Relaxed structures: P4/mmm MnIr(112) on Pnma BaCu2S2(100)

2 cells of MnIr(112) on 1 of BaCu2S2(100), with [1-10] along [010]; the film is strained by +3.8% and −2.2% in the plane and −0.9% along its normal. The learned potential PET-MAD placed the film on the substrate, for up to three pairs of terminations. DFT then relaxed up to 6 Å on each side of the interface, with the rest of the substrate held and the rest of the film rigid, and the same atoms of each slab alone.

The interface (10 Ba, 20 Cu, 18 Ir, 18 Mn and 20 S atoms), relaxed in r2SCAN+rVV10:
86
Lattice="4.003 0 0 0 10.3203 0 0 0 48" pbc="T T F"
S 2.999 4.749 6.887
Ba 0.996 6.804 7.585
Ba 3.003 1.928 7.909
S 0.999 9.922 8.446
Cu 2.989 4.747 9.203
Cu 3.001 9.119 9.349
S 1.002 3.42 9.885
S 3.002 6.901 10.158
Cu 1.001 1.106 10.494
Cu 0.989 5.642 10.765
S 3.002 0.397 11.426
Ba 1 8.5 12.168
Ba 3.002 3.335 12.365
S 1.001 5.578 13.127
Cu 3.002 0.453 13.818
Cu 3.002 6.324 14.059
S 1.001 1.728 14.394
S 3.002 8.592 14.75
Cu 1.001 3.996 15.084
Cu 1.001 9.867 15.325
S 3.002 4.742 16.016
Ba 1.001 6.986 16.779
Ba 3.002 1.825 16.959
S 1.001 9.902 17.721
Cu 3.002 4.707 18.412
Cu 3.002 9.156 18.654
S 1.001 3.432 18.988
S 3.002 6.888 19.344
Cu 1.001 1.164 19.678
Cu 1.001 5.613 19.919
S 3.002 0.418 20.611
Ba 1.001 8.495 21.373
Ba 3.002 3.335 21.553
S 1.001 5.578 22.315
Cu 3.002 0.453 23.007
Cu 3.002 6.324 23.248
S 1.001 1.728 23.582
S 3.002 8.592 23.938
Cu 1 3.978 24.279
Cu 1.001 9.823 24.495
S 3.002 4.739 25.108
Ba 1 6.928 25.997
Ba 3.002 1.804 26.069
S 0.999 9.973 27.087
Cu 3 9.363 28.228
S 2.999 7.042 28.404
S 2.995 3.395 28.583
Cu 0.996 0.41 29.308
Cu 0.994 3.718 29.404
Cu 0.996 6.256 29.403
Mn 2.997 2.229 30.625
Ir 2.996 4.862 30.637
Mn 2.997 7.462 30.68
Ir 2.997 9.995 30.765
Mn 0.995 0.879 31.909
Ir 0.996 8.638 31.916
Ir 0.995 3.465 31.987
Mn 0.995 6.041 31.969
Ir 2.997 2.06 33.228
Mn 2.997 4.661 33.22
Ir 2.997 7.241 33.251
Mn 2.997 9.805 33.308
Mn 0.995 8.416 34.525
Ir 0.995 0.681 34.567
Mn 0.995 3.249 34.551
Ir 0.995 5.832 34.56
Mn 2.997 1.869 35.858
Ir 2.997 4.45 35.858
Mn 2.997 7.03 35.858
Ir 2.997 9.61 35.858
Mn 0.995 0.489 37.163
Ir 0.995 3.07 37.163
Mn 0.995 5.65 37.163
Ir 0.995 8.23 37.163
Ir 2.997 1.69 38.467
Mn 2.997 4.27 38.467
Ir 2.997 6.85 38.467
Mn 2.997 9.43 38.467
Ir 0.995 0.31 39.772
Mn 0.995 2.89 39.772
Ir 0.995 5.47 39.772
Mn 0.995 8.05 39.772
Mn 2.997 1.51 41.076
Ir 2.997 4.09 41.076
Mn 2.997 6.67 41.076
Ir 2.997 9.25 41.076

The strained slab of P4/mmm MnIr(112) alone (18 Ir and 18 Mn atoms), relaxed in r2SCAN+rVV10:
36
Lattice="4.003 0 0 0 10.3203 0 0 0 24" pbc="T T F"
Mn 2.995 2.311 6.772
Mn 2.995 7.471 6.772
Ir 2.995 4.883 6.966
Ir 2.995 10.043 6.966
Ir 0.994 3.515 8.038
Ir 0.994 8.675 8.038
Mn 0.994 0.938 8.096
Mn 0.994 6.098 8.096
Ir 2.995 2.1 9.401
Mn 2.995 4.684 9.425
Ir 2.995 7.26 9.401
Mn 2.995 9.844 9.425
Ir 0.994 0.719 10.72
Mn 0.994 3.292 10.674
Ir 0.994 5.879 10.72
Mn 0.994 8.453 10.674
Mn 2.995 1.907 12
Ir 2.995 4.488 12
Mn 2.995 7.068 12
Ir 2.995 9.648 12
Mn 0.994 0.527 13.305
Ir 0.994 3.108 13.305
Mn 0.994 5.688 13.305
Ir 0.994 8.268 13.305
Ir 2.995 1.728 14.609
Mn 2.995 4.308 14.609
Ir 2.995 6.888 14.609
Mn 2.995 9.468 14.609
Ir 0.994 0.348 15.913
Mn 0.994 2.928 15.913
Ir 0.994 5.508 15.913
Mn 0.994 8.088 15.913
Mn 2.995 1.548 17.218
Ir 2.995 4.128 17.218
Mn 2.995 6.708 17.218
Ir 2.995 9.288 17.218

The interface (10 Ba, 20 Cu, 18 Ir, 18 Mn and 20 S atoms), relaxed in r2SCAN+rVV10:
86
Lattice="4.003 0 0 0 10.3203 0 0 0 48" pbc="T T F"
Ba 2.999 3.756 6.847
S 1 5.883 7.319
Cu 3 6.907 7.698
Cu 3.002 0.653 8.256
S 0.999 1.858 8.326
S 3.005 8.803 8.887
Cu 0.998 4.135 9.231
Cu 1.003 9.844 9.472
S 3.001 4.71 10.186
Ba 0.999 7.029 10.768
Ba 3.001 1.825 11.166
S 1.001 9.932 11.86
Cu 3.002 4.707 12.515
Cu 3.002 9.156 12.756
S 1.001 3.432 13.091
S 3.002 6.888 13.446
Cu 1.001 1.164 13.781
Cu 1.001 5.613 14.022
S 3.002 0.418 14.713
Ba 1.001 8.495 15.476
Ba 3.002 3.335 15.656
S 1.001 5.578 16.418
Cu 3.002 0.453 17.109
Cu 3.002 6.324 17.351
S 1.001 1.728 17.685
S 3.002 8.592 18.041
Cu 1.001 3.996 18.375
Cu 1.001 9.867 18.616
S 3.002 4.742 19.307
Ba 1.001 6.986 20.07
Ba 3.002 1.825 20.25
S 1.001 9.902 21.012
Cu 3.002 4.707 21.703
Cu 3.002 9.156 21.945
S 1.001 3.432 22.279
S 3.002 6.888 22.635
Cu 1.001 1.164 22.969
Cu 1.001 5.613 23.21
S 3.002 0.35 23.825
Cu 3 6.154 24.748
Ba 3.001 2.97 25.319
Ba 1 8.983 25.317
S 0.998 5.533 25.536
S 0.999 1.301 27.078
Cu 3 0.614 28.07
S 3.002 8.561 28.184
Ba 1.001 6.132 28.387
S 3.004 3.932 28.867
Cu 0.999 9.346 29.34
Cu 0.998 1.523 29.409
Ir 3 0.193 30.736
Mn 3 7.924 30.652
Mn 3 2.721 30.753
Ir 3 5.287 30.811
Ir 0.998 9.108 31.949
Mn 0.998 1.362 31.985
Ir 0.999 3.952 32.039
Mn 0.999 6.53 31.974
Ir 3 2.543 33.313
Ir 3 7.707 33.253
Mn 3 10.286 33.291
Mn 3 5.14 33.358
Ir 0.998 1.15 34.612
Mn 0.998 3.732 34.604
Ir 0.999 6.316 34.617
Mn 0.998 8.885 34.573
Mn 3 2.349 35.909
Ir 3 4.93 35.909
Mn 3 7.51 35.909
Ir 3 10.09 35.909
Mn 0.998 0.969 37.214
Ir 0.998 3.55 37.214
Mn 0.998 6.13 37.214
Ir 0.998 8.71 37.214
Ir 3 2.17 38.518
Mn 3 4.75 38.518
Ir 3 7.33 38.518
Mn 3 9.91 38.518
Ir 0.998 0.79 39.823
Mn 0.998 3.37 39.823
Ir 0.998 5.95 39.823
Mn 0.998 8.53 39.823
Mn 3 1.99 41.127
Ir 3 4.57 41.127
Mn 3 7.15 41.127
Ir 3 9.73 41.127
